Relaxed surfaces of Te3S2O15 (P-1)

Miller indices refer to the conventional cell with roughly a = 5.1 Å, b = 7.1 Å, c = 13.6 Å, alpha = 82.9°, beta = 89.7°, gamma = 90.0°. A slab's termination, or an adsorbate's site, needn't be the most stable one. Unless it was free, the lattice is the bulk crystal's, which may come from another functional.

A (001) slab (30 O, 4 S and 6 Te atoms), relaxed in r2SCAN+D4:
40
Lattice="5.1234 0 0 -0.0055 7.1272 0 0 0 26.3275" pbc="T T F"
O 0.897 7.063 7.086
O 2.881 3.5 7.738
O 3.277 7.066 7.833
O 0.236 3.501 7.908
S 1.885 7.064 8.088
S 4.076 3.501 8.488
O 1.516 1.171 9.042
O 1.514 5.828 9.042
O 4.084 2.268 9.521
O 4.083 4.735 9.52
O 1.82 3.5 10.488
Te 2.548 1.719 10.604
Te 2.546 5.282 10.603
O 3.273 7.065 10.764
O 0.957 1.27 11.576
O 0.954 5.731 11.576
O 3.529 2.161 12.178
O 3.527 4.841 12.178
O 0.633 3.501 13.021
Te 5.12 1.719 13.164
Te 5.117 5.283 13.164
O 4.478 7.064 13.306
O 1.588 1.277 14.149
O 1.585 5.725 14.149
O 4.16 2.169 14.751
O 4.157 4.835 14.751
O 1.838 3.501 15.564
Te 2.569 1.719 15.724
Te 2.566 5.283 15.724
O 3.291 7.065 15.839
O 1.033 1.17 16.807
O 1.028 5.83 16.807
O 3.6 2.267 17.285
O 3.597 4.738 17.286
S 1.035 7.064 17.839
S 3.226 3.502 18.239
O 4.876 7.064 18.419
O 1.834 3.5 18.495
O 2.23 7.065 18.59
O 4.214 3.503 19.242
